Relaxed point defects in ZnSe3Zr (P-3m1)

Each is one defect in a periodic cell, named by the atoms that it adds and removes. Nearby atoms may have rearranged, and its site needn't be the most stable one. Unless it was free, the lattice is the bulk crystal's, which may come from another functional.

Zn in place of one Zr atom (Se42Zn15Zr13, charge -2), loosely relaxed in r2SCAN+rVV10:
70
Lattice="7.7559 6.7168 0 9.6948 -3.3584 0 3.8779 0 -18.942" pbc="T T T"
Zn 9.695 -1.125 -18.01
Zn 13.575 -1.122 -18.003
Zn 7.75 2.235 -18.015
Zn 11.632 2.246 -18.017
Zn 15.502 2.234 -18.017
Zn 19.38 2.242 -18.006
Zn 13.574 5.59 -18.001
Se 11.636 -2.234 -17.167
Se 5.819 1.118 -17.167
Se 9.695 1.123 -17.181
Se 13.567 1.123 -17.174
Se 17.445 1.12 -17.177
Se 11.629 4.483 -17.172
Se 15.515 4.475 -17.17
Se 9.696 -1.11 -14.053
Se 11.634 2.217 -14.066
Se 9.721 5.604 -14.071
Se 13.612 5.587 -14.08
Se 13.578 -1.136 -14.032
Se 7.756 2.229 -14.044
Se 15.504 2.213 -14.028
Zr 17.542 3.336 -12.565
Zr 11.647 -0.082 -12.51
Zn 3.851 0.017 -12.51
Zr 7.663 0.014 -12.494
Zr 15.467 -0.035 -12.493
Zr 9.75 3.379 -12.546
Zr 13.568 3.443 -12.539
Se 11.595 -2.234 -10.971
Se 5.798 1.112 -10.972
Se 9.706 1.135 -11.016
Se 13.579 1.137 -10.985
Se 7.765 4.489 -11.007
Se 11.628 4.488 -11.016
Se 15.519 4.465 -10.999
Se 5.814 -1.122 -7.984
Se 9.696 -1.126 -7.98
Se 13.575 -1.124 -7.978
Se 7.751 2.234 -7.984
Se 11.634 2.241 -7.981
Se 15.512 2.235 -7.981
Se 9.696 5.596 -7.985
Zr 3.882 -0.003 -6.465
Zr 7.759 -0.002 -6.467
Zr 11.637 0 -6.468
Zr 5.823 3.359 -6.46
Zr 9.696 3.359 -6.47
Zr 13.579 3.36 -6.463
Zr 17.457 3.355 -6.461
Se 7.762 -2.233 -4.913
Se 11.64 -2.232 -4.916
Se 5.821 1.123 -4.916
Se 9.7 1.125 -4.92
Se 13.576 1.124 -4.916
Se 7.762 4.483 -4.91
Se 11.637 4.481 -4.916
Se 5.818 -1.123 -1.737
Se 9.701 -1.126 -1.734
Se 3.88 2.234 -1.736
Se 7.759 2.241 -1.742
Se 11.631 2.236 -1.74
Se 15.509 2.241 -1.734
Se 9.696 5.591 -1.733
Zn 7.76 -2.231 -0.86
Zn 1.947 1.114 -0.858
Zn 5.827 1.122 -0.869
Zn 9.695 1.116 -0.864
Zn 13.573 1.123 -0.867
Zn 7.754 4.483 -0.862
Zn 11.637 4.478 -0.862

Zn in place of one Zr atom (Se42Zn15Zr13, charge -1, atomic moments summing to 0.7 μB), loosely relaxed in r2SCAN+rVV10:
70
Lattice="7.7559 6.7168 0 9.6948 -3.3584 0 3.8779 0 -18.942" pbc="T T T"
Zn 9.696 -1.123 -18.018
Zn 13.574 -1.122 -18.011
Zn 7.752 2.236 -18.025
Zn 11.633 2.246 -18.028
Zn 15.503 2.233 -18.027
Zn 19.383 2.242 -18.016
Zn 13.575 5.59 -18.013
Se 11.636 -2.235 -17.169
Se 5.821 1.118 -17.171
Se 9.697 1.125 -17.182
Se 13.568 1.123 -17.177
Se 17.446 1.121 -17.18
Se 11.631 4.483 -17.174
Se 15.516 4.475 -17.173
Se 9.669 -1.122 -14.07
Se 7.746 2.227 -14.058
Se 11.65 2.226 -14.064
Se 9.71 5.6 -14.068
Se 13.576 -1.152 -14.017
Se 15.498 2.203 -14.037
Se 13.608 5.582 -14.048
Zr 17.527 3.326 -12.58
Zr 9.723 3.369 -12.578
Zr 11.647 -0.071 -12.534
Zn 3.829 0.023 -12.505
Zr 7.698 0.026 -12.467
Zr 15.489 -0.024 -12.485
Zr 13.569 3.412 -12.505
Se 11.589 -2.225 -10.976
Se 5.803 1.108 -10.989
Se 13.569 1.116 -10.98
Se 9.716 1.163 -11.002
Se 7.775 4.484 -11.001
Se 11.637 4.511 -11.044
Se 15.541 4.474 -10.988
Se 5.816 -1.122 -7.98
Se 9.694 -1.125 -7.973
Se 13.574 -1.125 -7.972
Se 7.753 2.233 -7.976
Se 11.633 2.239 -7.974
Se 15.511 2.236 -7.975
Se 9.694 5.595 -7.981
Zr 3.882 -0.005 -6.452
Zr 7.758 -0.003 -6.451
Zr 11.635 -0.001 -6.452
Zr 9.696 3.36 -6.452
Zr 13.578 3.361 -6.451
Zr 5.822 3.359 -6.448
Zr 17.456 3.356 -6.448
Se 7.761 -2.235 -4.91
Se 11.64 -2.235 -4.914
Se 5.819 1.123 -4.914
Se 9.699 1.125 -4.914
Se 13.575 1.125 -4.914
Se 7.762 4.482 -4.907
Se 11.637 4.48 -4.912
Se 5.819 -1.122 -1.736
Se 9.702 -1.126 -1.733
Se 3.882 2.236 -1.737
Se 7.76 2.241 -1.743
Se 11.631 2.237 -1.74
Se 15.51 2.241 -1.736
Se 9.696 5.592 -1.736
Zn 7.761 -2.232 -0.87
Zn 1.949 1.115 -0.869
Zn 5.828 1.124 -0.878
Zn 9.695 1.116 -0.875
Zn 13.574 1.125 -0.877
Zn 7.755 4.484 -0.872
Zn 11.637 4.48 -0.873

Zr in place of one Se atom (Se41Zn14Zr15, charge +2), loosely relaxed in r2SCAN+rVV10:
70
Lattice="7.7559 6.7168 0 9.6948 -3.3584 0 3.8779 0 -18.942" pbc="T T T"
Zn 13.617 -1.147 -18.064
Zn 7.768 2.242 -18.114
Zn 15.472 2.221 -18.063
Zn 13.62 5.611 -18.055
Zn 9.725 -1.1 -18.049
Zn 19.363 2.215 -18.045
Zn 11.601 2.271 -18.04
Se 11.659 -2.246 -17.263
Se 13.531 1.109 -17.257
Se 15.549 4.465 -17.258
Se 5.873 1.138 -17.217
Se 9.667 1.147 -17.201
Se 17.426 1.094 -17.226
Se 11.656 4.517 -17.243
Se 9.696 -1.121 -14.046
Se 13.576 -1.122 -14.043
Se 7.757 2.239 -14.033
Se 11.632 2.24 -14.045
Se 15.512 2.237 -14.047
Se 9.696 5.593 -14.047
Se 13.576 5.596 -14.042
Zr 3.88 0.001 -12.515
Zr 7.76 0.002 -12.511
Zr 11.636 0.002 -12.516
Zr 15.513 0.004 -12.509
Zr 9.696 3.359 -12.509
Zr 13.575 3.356 -12.516
Zr 17.455 3.356 -12.518
Se 11.638 -2.23 -10.986
Se 5.821 1.126 -10.983
Se 9.704 1.124 -10.978
Se 13.577 1.126 -10.98
Se 7.763 4.487 -10.979
Se 11.644 4.485 -10.978
Se 15.519 4.484 -10.984
Se 5.852 -1.106 -7.922
Se 9.694 -1.147 -7.899
Se 13.593 -1.112 -7.892
Se 7.749 2.237 -7.912
Se 11.663 2.246 -7.92
Se 15.489 2.211 -7.924
Se 9.648 5.608 -7.92
Zr 3.855 -0.11 -6.505
Zr 11.586 0.037 -6.501
Zr 7.805 0.018 -6.376
Zr 9.638 3.346 -6.381
Zr 17.273 3.255 -6.435
Zr 13.547 3.408 -6.364
Zr 5.784 3.29 -6.293
Se 7.759 -2.279 -4.83
Se 11.703 -2.195 -4.755
Se 5.83 1.02 -4.755
Se 9.702 1.117 -4.844
Se 13.5 1.168 -4.771
Se 7.738 4.481 -4.818
Se 11.606 4.508 -4.848
Zr 3.945 2.272 -3.521
Se 9.824 -1.176 -1.764
Se 5.849 -0.998 -1.75
Se 11.612 2.128 -1.763
Se 15.435 2.15 -1.768
Se 7.625 2.307 -1.761
Se 9.795 5.702 -1.763
Zn 11.706 4.439 -0.958
Zn 7.787 -2.268 -0.933
Zn 13.53 0.889 -0.862
Zn 9.58 1.088 -0.942
Zn 2.23 1.264 -0.899
Zn 7.799 4.575 -0.916
Zn 5.619 1.261 -0.842

Zr in place of one Se atom (Se41Zn14Zr15, charge +4), loosely relaxed in r2SCAN+rVV10:
70
Lattice="7.7559 6.7168 0 9.6948 -3.3584 0 3.8779 0 -18.942" pbc="T T T"
Zn 13.581 -1.119 -18.053
Zn 9.699 -1.121 -18.044
Zn 7.756 2.235 -18.043
Zn 11.633 2.247 -18.035
Zn 15.508 2.232 -18.037
Zn 19.38 2.247 -18.048
Zn 13.575 5.59 -18.031
Se 11.641 -2.232 -17.192
Se 5.818 1.119 -17.186
Se 9.697 1.12 -17.182
Se 13.569 1.118 -17.185
Se 17.451 1.119 -17.182
Se 11.626 4.486 -17.18
Se 15.517 4.476 -17.182
Se 9.767 -1.135 -14.067
Se 13.608 -1.079 -14.081
Se 5.869 -1.034 -14.09
Se 7.793 2.251 -14.104
Se 11.698 2.28 -14.084
Se 15.51 2.265 -14.111
Se 9.678 5.67 -14.069
Zr 3.877 -0.037 -12.647
Zr 7.897 0.012 -12.57
Zr 15.562 -0.012 -12.605
Zr 11.636 0.078 -12.647
Zr 17.312 3.289 -12.581
Zr 13.559 3.512 -12.569
Zr 9.694 3.391 -12.546
Se 5.903 1.111 -10.953
Se 9.738 1.158 -11.024
Se 13.596 1.227 -10.984
Se 7.753 4.507 -11.01
Se 15.536 4.493 -11.009
Se 11.642 4.553 -11.016
Se 11.786 -2.128 -10.846
Zr 13.76 -0.98 -9.704
Se 5.728 -1.145 -7.921
Se 9.697 -1.144 -7.899
Se 11.599 2.095 -7.945
Se 15.464 2.102 -7.922
Se 7.614 2.222 -7.928
Se 9.714 5.611 -7.904
Zr 9.66 3.325 -6.501
Zr 7.634 -0.058 -6.4
Zr 13.578 3.244 -6.405
Zr 17.431 3.379 -6.388
Zr 3.853 -0.256 -6.227
Zr 11.41 0.066 -6.219
Zr 5.941 3.4 -6.189
Se 7.703 -2.29 -4.869
Se 11.657 -2.251 -4.913
Se 13.529 1.036 -4.87
Se 5.734 1.089 -4.866
Se 9.568 1.165 -4.829
Se 11.578 4.325 -4.82
Se 7.815 4.462 -4.817
Se 5.817 -1.116 -1.751
Se 9.705 -1.123 -1.754
Se 3.884 2.24 -1.739
Se 7.762 2.241 -1.741
Se 11.632 2.239 -1.741
Se 15.512 2.245 -1.749
Se 9.693 5.594 -1.744
Zn 7.76 -2.226 -0.899
Zn 1.949 1.115 -0.887
Zn 5.826 1.12 -0.887
Zn 9.695 1.112 -0.886
Zn 13.576 1.126 -0.89
Zn 7.752 4.484 -0.884
Zn 11.635 4.483 -0.891

Zr in place of one Se atom (Se41Zn14Zr15, charge +3, atomic moments summing to 0.6 μB), loosely relaxed in r2SCAN+rVV10:
70
Lattice="7.7559 6.7168 0 9.6948 -3.3584 0 3.8779 0 -18.942" pbc="T T T"
Zn 9.721 -1.108 -18.052
Zn 13.612 -1.147 -18.058
Zn 7.761 2.235 -18.067
Zn 15.464 2.215 -18.065
Zn 13.621 5.605 -18.051
Zn 19.367 2.209 -18.038
Zn 11.601 2.27 -18.038
Se 11.656 -2.25 -17.271
Se 13.528 1.106 -17.259
Se 15.549 4.458 -17.27
Se 5.86 1.129 -17.201
Se 9.673 1.137 -17.201
Se 17.423 1.099 -17.222
Se 11.658 4.513 -17.248
Se 9.694 -1.12 -14.02
Se 13.573 -1.123 -14.024
Se 7.757 2.24 -14.008
Se 11.629 2.241 -14.021
Se 15.511 2.236 -14.022
Se 9.694 5.592 -14.02
Se 13.574 5.595 -14.021
Zr 3.882 0.003 -12.498
Zr 7.757 0.001 -12.494
Zr 11.639 0.002 -12.498
Zr 15.51 0.001 -12.493
Zr 9.698 3.359 -12.489
Zr 13.574 3.356 -12.5
Zr 17.454 3.357 -12.5
Se 11.636 -2.231 -10.965
Se 5.82 1.126 -10.959
Se 9.702 1.122 -10.956
Se 13.577 1.127 -10.957
Se 7.76 4.487 -10.957
Se 11.642 4.487 -10.956
Se 15.516 4.484 -10.96
Se 9.7 -1.152 -7.917
Se 5.843 -1.087 -7.933
Se 13.583 -1.114 -7.946
Se 7.75 2.209 -7.933
Se 15.476 2.222 -7.935
Se 11.671 2.255 -7.938
Se 9.645 5.619 -7.934
Zr 3.84 -0.065 -6.52
Zr 11.612 0.04 -6.519
Zr 7.857 -0.023 -6.394
Zr 5.833 3.309 -6.43
Zr 17.3 3.255 -6.435
Zr 9.67 3.351 -6.402
Zr 13.537 3.47 -6.398
Se 9.717 1.119 -4.87
Se 7.729 4.47 -4.859
Se 11.616 4.515 -4.869
Se 7.754 -2.256 -4.841
Se 11.691 -2.196 -4.771
Se 5.8 1.09 -4.778
Se 13.542 1.124 -4.798
Zr 3.907 2.267 -3.454
Se 9.828 -1.184 -1.771
Se 5.845 -0.997 -1.768
Se 11.612 2.109 -1.781
Se 15.425 2.141 -1.781
Se 7.615 2.303 -1.774
Se 9.796 5.701 -1.774
Zn 11.707 4.428 -0.97
Zn 7.782 -2.272 -0.932
Zn 9.574 1.083 -0.943
Zn 2.215 1.249 -0.857
Zn 7.794 4.572 -0.918
Zn 13.526 0.893 -0.837
Zn 5.615 1.253 -0.83

Zr in place of one Se atom (Se41Zn14Zr15, charge +1, atomic moments summing to 0.6 μB), relaxed in r2SCAN+rVV10:
70
Lattice="7.7559 6.7168 0 9.6948 -3.3584 0 3.8779 0 -18.942" pbc="T T T"
Zn 7.782 2.279 -18.169
Zn 9.737 -1.095 -18.065
Zn 13.629 -1.121 -18.059
Zn 15.483 2.228 -18.117
Zn 19.351 2.228 -18.097
Zn 11.586 2.277 -18.081
Zn 13.624 5.617 -18.047
Se 11.675 -2.238 -17.253
Se 13.532 1.14 -17.273
Se 17.425 1.112 -17.274
Se 11.646 4.527 -17.259
Se 15.559 4.466 -17.252
Se 5.894 1.159 -17.223
Se 9.66 1.156 -17.242
Se 9.696 -1.119 -14.048
Se 13.576 -1.12 -14.046
Se 7.759 2.236 -14.038
Se 11.635 2.237 -14.043
Se 15.513 2.232 -14.045
Se 9.698 5.593 -14.044
Se 13.576 5.595 -14.047
Zr 3.885 0.004 -12.514
Zr 7.759 0.002 -12.509
Zr 11.637 0.001 -12.514
Zr 15.517 -0.001 -12.509
Zr 9.696 3.358 -12.508
Zr 13.579 3.36 -12.515
Zr 17.455 3.361 -12.517
Se 11.642 -2.232 -10.982
Se 5.825 1.128 -10.975
Se 9.705 1.127 -10.975
Se 13.581 1.129 -10.981
Se 7.765 4.491 -10.978
Se 11.644 4.487 -10.98
Se 15.522 4.485 -10.977
Se 9.693 -1.153 -7.876
Se 5.844 -1.123 -7.896
Se 13.6 -1.121 -7.863
Se 7.737 2.225 -7.899
Se 11.668 2.225 -7.902
Se 15.487 2.199 -7.902
Se 9.652 5.6 -7.893
Zr 3.861 -0.108 -6.455
Zr 7.782 0.009 -6.354
Zr 11.594 0.009 -6.443
Zr 9.651 3.326 -6.368
Zr 17.289 3.269 -6.396
Zr 5.803 3.302 -6.275
Zr 13.554 3.37 -6.329
Se 7.743 -2.271 -4.808
Se 11.672 -2.231 -4.762
Se 9.69 1.113 -4.824
Se 7.751 4.473 -4.799
Se 11.602 4.479 -4.829
Se 5.816 1.035 -4.728
Se 13.513 1.134 -4.728
Zr 3.903 2.232 -3.404
Se 9.86 -1.16 -1.758
Se 5.882 -1.045 -1.752
Se 11.577 2.186 -1.781
Se 15.447 2.188 -1.772
Se 7.597 2.312 -1.763
Se 9.797 5.709 -1.755
Zn 13.498 0.837 -1.035
Zn 9.567 1.109 -0.983
Zn 5.528 1.239 -0.953
Zn 11.711 4.458 -0.963
Zn 7.825 -2.251 -0.93
Zn 2.262 1.269 -0.892
Zn 7.794 4.582 -0.942

Zr in place of one Zn atom (Se42Zn13Zr15, charge +2), relaxed in r2SCAN+rVV10:
70
Lattice="7.7559 6.7168 0 9.6948 -3.3584 0 3.8779 0 -18.942" pbc="T T T"
Zn 9.57 -1.03 -18.144
Zn 19.343 2.147 -18.091
Zn 7.873 2.267 -18.094
Zn 11.543 2.336 -18.088
Zn 15.622 2.266 -18.14
Zn 13.56 5.454 -18.136
Zr 13.573 -1.147 -17.194
Se 9.739 1.125 -17.163
Se 17.428 1.08 -17.163
Se 11.602 4.538 -17.165
Se 15.511 4.456 -17.23
Se 13.569 1.398 -17.05
Se 11.334 -2.355 -17.047
Se 6.087 0.948 -17.045
Se 13.569 -1.131 -14.294
Se 9.659 -1.12 -14.113
Se 7.762 2.234 -14.118
Se 11.623 2.246 -14.131
Se 15.525 2.251 -14.122
Se 9.682 5.578 -14.121
Se 13.578 5.559 -14.117
Zr 3.878 -0.06 -12.612
Zr 7.716 0.002 -12.555
Zr 11.574 0.031 -12.612
Zr 15.557 0.033 -12.601
Zr 13.583 3.32 -12.558
Zr 9.695 3.352 -12.587
Zr 17.457 3.382 -12.561
Se 11.671 -2.211 -11.109
Se 5.775 1.143 -11.093
Se 9.704 1.112 -11.06
Se 13.571 1.07 -11.09
Se 7.75 4.471 -11.063
Se 11.637 4.489 -11.065
Se 15.51 4.477 -11.045
Se 9.698 -1.12 -7.954
Se 13.568 -1.125 -7.958
Se 7.757 2.238 -7.955
Se 11.634 2.237 -7.955
Se 15.51 2.238 -7.951
Se 5.812 -1.122 -7.949
Se 9.697 5.594 -7.95
Zr 3.877 0.008 -6.427
Zr 7.758 0.001 -6.434
Zr 11.64 0.002 -6.43
Zr 5.814 3.356 -6.436
Zr 9.701 3.353 -6.43
Zr 13.576 3.36 -6.428
Zr 17.456 3.361 -6.431
Se 7.767 -2.229 -4.894
Se 11.63 -2.228 -4.886
Se 5.822 1.128 -4.891
Se 9.698 1.116 -4.891
Se 13.582 1.127 -4.889
Se 7.758 4.479 -4.9
Se 11.637 4.486 -4.891
Se 5.862 -1.124 -1.782
Se 3.851 2.208 -1.757
Se 11.599 2.187 -1.775
Se 15.489 2.284 -1.753
Se 9.676 5.642 -1.771
Se 7.792 2.234 -1.747
Zn 11.636 4.471 -1.057
Se 9.697 -1.13 -1.046
Zn 5.834 1.132 -0.978
Zn 13.574 1.102 -0.972
Zn 7.734 4.499 -0.977
Zn 7.649 -2.281 -0.714
Zn 2.046 1.064 -0.712
Zn 9.69 1.226 -0.716

One interstitial Zr atom (Se96Zn32Zr33, charge +4), relaxed in r2SCAN+rVV10:
161
Lattice="15.5117 0 0 7.7559 13.4335 0 0 0 18.942" pbc="T T T"
Zn 3.766 2.19 0.728
Zn 11.679 2.212 0.749
Zn 7.764 9.024 0.736
Zn 19.495 9.164 0.797
Zn 17.631 12.271 0.788
Zn 7.744 2.233 0.94
Zn 9.703 5.581 0.961
Zn 13.536 5.623 0.964
Zn 5.831 5.663 0.957
Zn 11.63 8.892 0.979
Zn 15.489 8.974 0.966
Zn 13.639 12.386 0.968
Se 1.825 1.068 1.632
Se 13.619 1.06 1.629
Se 17.524 7.901 1.625
Se 7.761 11.28 1.618
Se 9.738 1.104 1.665
Se 5.729 1.187 1.731
Se 3.902 4.416 1.701
Se 15.552 4.487 1.66
Se 5.85 7.931 1.701
Se 9.634 7.861 1.739
Se 15.583 11.248 1.706
Se 11.643 4.407 1.756
Se 7.751 4.478 1.789
Se 13.582 7.835 1.832
Se 11.725 11.158 1.796
Se 19.193 11.096 2.101
Zn 17.502 5.666 2.361
Zn 21.19 12.213 2.443
Zn 9.77 12.264 2.535
Zn 15.456 2.307 2.565
Se 3.862 2.232 4.912
Se 7.758 2.227 4.861
Se 11.656 2.231 4.91
Se 5.802 5.611 4.864
Se 9.706 5.598 4.855
Se 13.585 5.586 4.906
Se 17.452 5.594 4.91
Se 7.759 8.98 4.902
Se 11.626 8.969 4.9
Se 15.519 8.959 4.913
Se 19.399 8.963 4.925
Se 13.572 12.326 4.901
Se 17.464 12.312 4.923
Se 15.511 2.228 4.99
Se 9.681 12.324 4.977
Se 21.357 12.335 4.962
Zr 5.852 3.375 6.376
Zr 9.677 3.362 6.376
Zr 7.767 6.697 6.362
Zr 11.635 6.723 6.39
Zr 3.918 6.755 6.444
Zr 13.584 10.087 6.433
Zr 15.528 13.428 6.418
Zr 3.972 0.026 6.483
Zr 11.561 0.026 6.482
Zr 2.019 3.365 6.514
Zr 13.501 3.415 6.5
Zr 15.47 6.757 6.471
Zr 5.81 10.019 6.47
Zr 9.71 9.996 6.479
Zr 17.448 10.076 6.465
Zr 23.249 13.417 6.591
Se 7.762 4.485 7.927
Se 1.961 1.12 7.988
Se 13.561 1.132 7.996
Se 5.854 1.154 7.97
Se 9.672 1.154 7.978
Se 3.916 4.498 7.965
Se 11.59 4.504 7.97
Se 15.531 4.479 7.96
Se 5.851 7.812 7.972
Se 9.693 7.795 7.962
Se 13.553 7.847 7.971
Se 17.458 7.817 7.97
Se 7.763 11.175 7.997
Se 11.633 11.203 7.966
Se 15.508 11.205 7.976
Se 19.406 11.202 7.976
Se 3.87 2.227 10.99
Se 7.76 2.232 11.002
Se 11.638 2.25 11.003
Se 15.503 2.252 10.985
Se 5.82 5.602 10.998
Se 9.701 5.601 11.014
Se 13.571 5.639 11.005
Se 17.439 5.64 10.998
Se 11.669 8.94 11.015
Se 15.488 8.949 11.031
Se 7.775 8.956 11.009
Se 19.355 8.96 11.007
Se 9.708 12.297 10.994
Se 13.604 12.282 11.011
Se 17.431 12.285 11.011
Se 21.299 12.297 11.003
Zr 0 0 12.38
Zr 11.549 0.029 12.465
Zr 5.819 3.361 12.514
Zr 9.674 3.374 12.542
Zr 17.47 3.438 12.475
Zr 13.566 3.453 12.5
Zr 3.887 6.704 12.549
Zr 7.759 6.693 12.544
Zr 5.8 9.987 12.465
Zr 9.776 10.024 12.515
Zr 11.713 13.411 12.486
Zr 7.752 0.015 12.56
Zr 11.625 6.711 12.584
Zr 15.505 6.728 12.598
Zr 17.381 10.035 12.56
Zr 13.58 10.061 12.613
Se 1.925 1.116 14.002
Se 13.589 1.109 14.009
Se 3.873 4.468 14.05
Se 7.751 11.217 14.012
Se 5.805 1.121 14.066
Se 9.709 1.12 14.071
Se 7.747 4.473 14.073
Se 11.642 4.469 14.079
Se 15.518 4.457 14.057
Se 5.819 7.846 14.069
Se 9.692 7.844 14.084
Se 13.57 7.828 14.121
Se 17.461 7.838 14.088
Se 11.622 11.213 14.078
Se 15.519 11.202 14.103
Se 19.414 11.206 14.065
Zn 13.519 1.107 16.46
Zn 2.033 1.185 16.454
Zn 7.719 11.159 16.463
Zn 19.302 11.13 16.59
Se 17.408 5.546 16.926
Se 7.732 2.264 17.187
Se 11.586 2.287 17.171
Se 3.93 2.362 17.209
Se 5.774 5.56 17.247
Se 9.678 5.576 17.217
Se 7.786 8.895 17.163
Se 15.532 8.921 17.218
Se 13.484 12.276 17.224
Se 17.366 12.33 17.198
Se 15.508 2.175 17.339
Se 13.662 5.565 17.296
Se 19.31 8.879 17.26
Se 11.641 9.021 17.253
Se 9.632 12.363 17.335
Se 21.302 12.298 17.422
Zn 5.82 1.087 17.985
Zn 9.654 1.137 18.01
Zn 11.663 4.54 18.032
Zn 5.805 7.82 17.958
Zn 9.764 7.806 18.035
Zn 13.58 7.845 18.042
Zn 7.727 4.479 18.109
Zn 3.693 4.671 18.142
Zn 17.355 7.588 18.107
Zn 15.444 11.142 18.058
Zn 15.706 4.505 18.16
Zn 11.572 11.225 18.25
Zr 15.486 0.01 18.907
